Relaxed crystal structures

Gd3W2B10 (P2/m), relaxed in r2SCAN:
{"group": "P2/m", "cell": {"a": 5.941, "b": 3.703, "c": 7.782, "beta": 101.73}, "sites": [["Gd", "1a", 0, 0, 0], ["Gd", "2m", 0.5642, 0, 0.2551], ["W", "2m", 0.0985, 0, 0.3752], ["B", "2n", 0.3437, 0.5, 0.0026], ["B", "2n", 0.2143, 0.5, 0.2152], ["B", "2n", 0.8932, 0.5, 0.2069], ["B", "2n", 0.3549, 0.5, 0.4498], ["B", "2n", 0.8648, 0.5, 0.4284]]}

Gd2Hf5B10C3 (Cmmm), relaxed in r2SCAN:
{"group": "Cmmm", "cell": {"a": 3.224, "b": 38.777, "c": 3.52}, "sites": [["Hf", "2a", 0, 0, 0], ["C", "2c", 0.5, 0, 0.5], ["C", "4i", 0, 0.059, 0], ["Gd", "4j", 0, 0.4361, 0.5], ["B", "4i", 0, 0.0987, 0], ["B", "4i", 0, 0.3777, 0], ["Hf", "4j", 0, 0.1452, 0.5], ["B", "4i", 0, 0.3319, 0], ["B", "4i", 0, 0.1917, 0], ["Hf", "4j", 0, 0.2847, 0.5], ["B", "4i", 0, 0.2382, 0]]}

GdScTa2B6 (Amm2), relaxed in r2SCAN:
{"group": "Amm2", "cell": {"a": 3.14, "b": 3.485, "c": 20.542}, "sites": [["Gd", "2b", 0.5, 0, 0.5704], ["Sc", "2a", 0, 0, 0.4243], ["Ta", "2a", 0, 0, 0.7099], ["Ta", "2b", 0.5, 0, 0.2986], ["B", "2a", 0, 0, 0.0083], ["B", "2a", 0, 0, 0.132], ["B", "2b", 0.5, 0, 0.1748], ["B", "2b", 0.5, 0, 0.9703], ["B", "2b", 0.5, 0, 0.8813], ["B", "2a", 0, 0, 0.8335]]}

GdTaB3 (P21/m), relaxed in PBE:
{"group": "P2_1/m", "cell": {"a": 6.236, "b": 3.134, "c": 7.042, "beta": 114.88}, "sites": [["Gd", "2e", 0.2185, 0.75, 0.3991], ["Ta", "2e", 0.2768, 0.75, 0.9101], ["B", "2e", 0.0777, 0.25, 0.0391], ["B", "2e", 0.4067, 0.25, 0.203], ["B", "2e", 0.5544, 0.75, 0.2497]]}

GdScTa2B6 (Pmc21), relaxed in r2SCAN:
{"group": "Pmc2_1", "cell": {"a": 3.138, "b": 10.462, "c": 6.946}, "sites": [["Sc", "2a", 0, 1.0098, 0], ["Gd", "2b", 0.5, 0.2955, 0.0044], ["Ta", "2b", 0.5, 0.2365, 0.5003], ["Ta", "2a", 0, 0.4491, 0.6417], ["B", "2b", 0.5, 0.0858, 0.257], ["B", "2a", 0, 0.1735, 0.2627], ["B", "2a", 0, 0.352, 0.3095], ["B", "2b", 0.5, 0.4401, 0.352], ["B", "2b", 0.5, 0.0878, 0.7451], ["B", "2a", 0, 0.1727, 0.7332]]}

GdTaB3 (P21/m), relaxed in PBE:
{"group": "P2_1/m", "cell": {"a": 5.569, "b": 3.158, "c": 7.1, "beta": 101.12}, "sites": [["Gd", "2e", 0.18, 0.75, 0.713], ["Ta", "2e", 0.3073, 0.75, 0.2208], ["B", "2e", 0.081, 0.25, -0.0052], ["B", "2e", 0.4152, 0.25, -0.007], ["B", "2e", 0.4313, 0.25, 0.4721]]}

GdScTa2B6 (Pm), relaxed in r2SCAN:
{"group": "Pm", "cell": {"a": 5.472, "b": 3.12, "c": 6.95, "beta": 99.89}, "sites": [["Gd", "1b", 0.178, 0.5, 0.71], ["Sc", "1a", 0.8015, 0, 0.2754], ["Ta", "1b", 0.2994, 0.5, 0.2322], ["Ta", "1a", 0.6938, 0, 0.7851], ["B", "1a", 0.0761, 0, 0.0051], ["B", "1b", 0.9133, 0.5, 0.0177], ["B", "1a", 0.4106, 0, 1.0011], ["B", "1b", 0.581, 0.5, 0.0173], ["B", "1a", 0.4493, 0, 0.4765], ["B", "1b", 0.5895, 0.5, 0.5268]]}

LiGdW2B6 (Pm), relaxed in r2SCAN:
{"group": "Pm", "cell": {"a": 5.434, "b": 3.066, "c": 6.799, "beta": 102.91}, "sites": [["Gd", "1b", 0.176, 0.5, 0.71], ["Li", "1a", 0.8179, 0, 0.274], ["W", "1b", 0.3292, 0.5, 0.2278], ["W", "1a", 0.7007, 0, 0.7958], ["B", "1a", 0.0941, 0, 0.008], ["B", "1b", 0.9309, 0.5, 0.031], ["B", "1a", 0.426, 0, 0.0042], ["B", "1b", 0.6036, 0.5, 0.0279], ["B", "1a", 0.4711, 0, 0.4745], ["B", "1b", 0.5967, 0.5, 0.5439]]}

GdScTa2B6 (Pmn21), relaxed in r2SCAN:
{"group": "Pmn2_1", "cell": {"a": 3.128, "b": 13.538, "c": 5.391}, "sites": [["Sc", "2a", 0, 0.0007, 0], ["Gd", "2a", 0, 0.2854, 0.9971], ["Ta", "2a", 0, 0.7541, 0.9979], ["Ta", "2a", 0, 0.5263, 0.2149], ["B", "2a", 0, 0.3787, 0.4505], ["B", "2a", 0, 0.5996, 0.8018], ["B", "2a", 0, 0.1294, 0.3327], ["B", "2a", 0, 0.1297, 0.6672], ["B", "2a", 0, 0.8661, 0.6663], ["B", "2a", 0, 0.8669, 0.3328]]}

GdHf2TaB6 (Pm), relaxed in r2SCAN:
{"group": "Pm", "cell": {"a": 5.502, "b": 3.147, "c": 6.986, "beta": 98.21}, "sites": [["Gd", "1b", 0.178, 0.5, 0.71], ["Hf", "1a", 0.7815, 0, 0.2693], ["Hf", "1b", 0.2842, 0.5, 0.2444], ["Ta", "1a", 0.6943, 0, 0.7894], ["B", "1a", 0.0674, 0, 0.0068], ["B", "1b", 0.9045, 0.5, 0.0145], ["B", "1a", 0.405, 0, 1.004], ["B", "1b", 0.5729, 0.5, 0.0151], ["B", "1a", 0.4643, 0, 0.4909], ["B", "1b", 0.6069, 0.5, 0.5285]]}
